Relaxed structures: GaSb/In0.3125Al0.6875As0.0625Sb0.9375 on GaSb(001)

Each layer is strained to the substrate's lattice, and an alloy is one quasirandom cell.

Bulk In0.3125Al0.6875As0.0625Sb0.9375, strained in its (001) plane (11 Al, 1 As, 5 In and 15 Sb atoms), relaxed in r2SCAN+rVV10:
32
Lattice="8.6394 0 0 0 8.6394 0 0 0 12.7607" pbc="T T T"
In 0.024 4.33 0.733
Al 4.299 4.331 0.729
Al 0.003 8.629 0.705
Al 4.317 8.629 0.701
Sb 6.489 8.637 2.214
Sb 6.396 4.318 2.315
Sb 2.148 8.559 2.295
Sb 2.245 4.404 2.399
In 2.145 2.144 4.011
In 6.492 2.124 3.99
Al 2.145 6.499 4.011
In 6.488 6.512 3.995
Sb 4.246 6.554 5.621
Sb 4.333 2.087 5.704
Sb 0.062 6.455 5.693
Sb 8.62 2.186 5.774
Al 0.004 8.622 7.24
Al 4.316 8.618 7.245
In 4.398 4.341 7.325
Al 8.54 4.338 7.341
Sb 2.17 8.638 8.792
Sb 6.472 8.625 8.787
Sb 2.073 4.323 8.883
As 6.565 4.329 8.876
Al 6.483 2.24 10.28
Al 6.483 6.394 10.281
Al 2.169 2.136 10.367
Al 2.17 6.504 10.37
Sb 8.623 6.556 11.838
Sb 8.632 2.085 11.854
Sb 4.335 2.177 11.909
Sb 4.345 6.462 11.894

A superlattice of the two layers (15 Al, 1 As, 24 Ga, 9 In and 47 Sb atoms), relaxed in r2SCAN:
96
Lattice="8.6394 0 0 0 8.6394 0 0 0 37.4693" pbc="T T T"
Ga 0.022 4.342 0.792
Ga 4.302 4.339 0.805
Ga 0.017 8.621 0.806
Ga 4.304 8.619 0.858
Sb 2.158 4.324 2.345
Sb 6.484 4.343 2.302
Sb 6.492 8.617 2.328
Sb 2.148 8.635 2.366
Ga 6.484 2.166 3.818
Ga 2.155 2.165 3.866
Ga 2.155 6.474 3.873
Ga 6.484 6.473 3.864
Sb 4.33 2.162 5.363
Sb 8.628 2.163 5.369
Sb 4.322 6.478 5.381
Sb 8.637 6.476 5.387
Ga 4.322 0.003 6.894
Ga 8.636 0.003 6.893
Ga 4.322 4.316 6.895
Ga 8.636 4.316 6.895
Sb 2.157 0.003 8.416
Sb 6.481 0.001 8.419
Sb 2.156 4.317 8.413
Sb 6.482 4.319 8.416
Ga 2.153 2.163 9.94
Ga 6.483 2.163 9.937
Ga 2.153 6.476 9.939
Ga 6.483 6.476 9.937
Sb 4.32 2.169 11.445
Sb 4.321 6.471 11.449
Sb 8.635 2.163 11.469
Sb 8.634 6.477 11.472
Ga 4.322 0.003 12.945
Ga 8.633 0.003 12.991
Ga 4.324 4.317 12.983
Ga 8.632 4.317 13.004
Sb 2.182 0.002 14.472
Sb 6.453 0.011 14.494
Sb 2.168 4.317 14.504
Sb 6.468 4.312 14.532
Ga 2.183 2.145 16.007
Ga 2.183 6.493 15.998
Ga 6.45 6.499 16.019
Ga 6.451 2.144 16.06
Sb 0.024 2.086 17.509
Sb 0.007 6.554 17.473
Sb 4.287 2.155 17.609
Sb 4.305 6.487 17.575
In 0.024 4.336 19.131
Al 4.288 4.336 19.136
Al 0.038 8.623 19.103
Al 4.276 8.625 19.156
Sb 6.501 8.634 20.586
Sb 6.393 4.32 20.704
Sb 2.13 8.555 20.745
Sb 2.238 4.411 20.804
In 6.496 2.117 22.366
In 2.138 2.158 22.419
Al 2.139 6.488 22.428
In 6.492 6.517 22.377
Sb 4.253 6.557 24.007
Sb 4.341 2.085 24.085
Sb 0.053 6.451 24.086
Sb 8.61 2.189 24.162
Al 0.002 8.624 25.615
Al 4.318 8.62 25.625
In 4.402 4.341 25.697
Al 8.536 4.338 25.723
Sb 2.072 4.322 27.249
As 6.567 4.328 27.245
Sb 2.167 8.638 27.157
Sb 6.474 8.626 27.156
Al 6.489 2.242 28.637
Al 6.489 6.393 28.636
Al 2.165 2.135 28.725
Al 2.166 6.504 28.728
Sb 8.63 2.083 30.212
Sb 4.34 2.181 30.245
Sb 4.351 6.458 30.228
Sb 8.621 6.557 30.195
In 0.029 4.33 31.845
Al 4.305 4.331 31.818
Al 4.336 8.628 31.774
Al 8.631 8.628 31.821
Sb 2.176 8.555 33.347
Sb 6.471 8.637 33.328
Sb 6.391 4.317 33.41
Sb 2.262 4.404 33.489
In 2.182 2.12 35.064
In 6.46 2.133 35.097
Al 2.185 6.519 35.069
In 6.463 6.502 35.098
Sb 0.092 6.489 36.705
Sb 4.311 2.135 36.835
Sb 0.011 2.154 36.789
Sb 4.232 6.505 36.752
